Relaxed structures from a DFT study of a free-standing 0.67 nm thick (111) film of Ir (Fm-3m); 3 atomic layers, with 7.8 O atoms/nm² adsorbed in an ordered layer on the top face

They can include metastable forms, forms that only their symmetry keeps from distorting, and reference structures, such as a clean host or a free molecule. Many lattices were held, and may come from another functional.

A film (6 Ir and 1 O atoms), relaxed in PBEsol:
7
Lattice="4.0861 2.3591 0 -1.362 2.3591 0 0 0 19.4" pbc="T T F"
Ir 2.723 1.58 7.509
Ir -0.005 1.574 7.555
Ir 1.349 0.784 9.696
Ir 2.727 3.152 9.706
Ir 1.384 2.376 11.813
Ir 0.024 0.017 11.892
O 0.003 0.004 13.676

A film (6 Ir and 1 O atoms), relaxed in PBEsol:
7
Lattice="4.0861 2.3591 0 -1.362 2.3591 0 0 0 19.4" pbc="T T F"
Ir 0.147 1.586 7.555
Ir 1.515 3.95 7.568
Ir 0.142 3.157 9.678
Ir 2.859 3.153 9.749
Ir 1.488 2.361 11.905
Ir -1.283 2.335 11.961
O 0.159 1.593 13.221

A film (6 Ir and 1 O atoms), relaxed in r2SCAN:
7
Lattice="4.0861 2.3591 0 -1.362 2.3591 0 0 0 19.4" pbc="T T F"
Ir 0.043 1.676 7.519
Ir 2.763 1.674 7.5
Ir 2.755 3.242 9.632
Ir 1.388 0.88 9.721
Ir 0.008 0.084 11.882
Ir 1.318 2.413 11.953
O 2.769 1.678 13.207

A film (6 Ir and 1 O atoms, net moment 0.7 μB), relaxed in r2SCAN:
7
Lattice="4.0861 2.3591 0 -1.362 2.3591 0 0 0 19.4" pbc="T T F"
Ir 0.043 1.676 7.517
Ir 2.764 1.675 7.499
Ir 2.756 3.243 9.632
Ir 1.388 0.88 9.721
Ir 0.007 0.083 11.881
Ir 1.318 2.413 11.956
O 2.768 1.677 13.208

A film (6 Ir and 1 O atoms), relaxed in PBEsol:
7
Lattice="4.0861 2.3591 0 -1.362 2.3591 0 0 0 19.4" pbc="T T F"
Ir -0.071 1.59 7.515
Ir 2.684 1.608 7.527
Ir 1.316 0.818 9.612
Ir 2.665 3.17 9.707
Ir 4.048 2.395 11.841
Ir 1.403 2.441 11.937
O 1.275 0.794 13.144

A film (6 Ir and 1 O atoms), relaxed in r2SCAN:
7
Lattice="4.0861 2.3591 0 -1.362 2.3591 0 0 0 19.4" pbc="T T F"
Ir -0.084 1.583 7.481
Ir 2.677 1.604 7.5
Ir 1.305 0.812 9.589
Ir 2.649 3.161 9.712
Ir -0.016 0.049 11.841
Ir 1.415 2.448 11.979
O 1.288 0.802 13.18
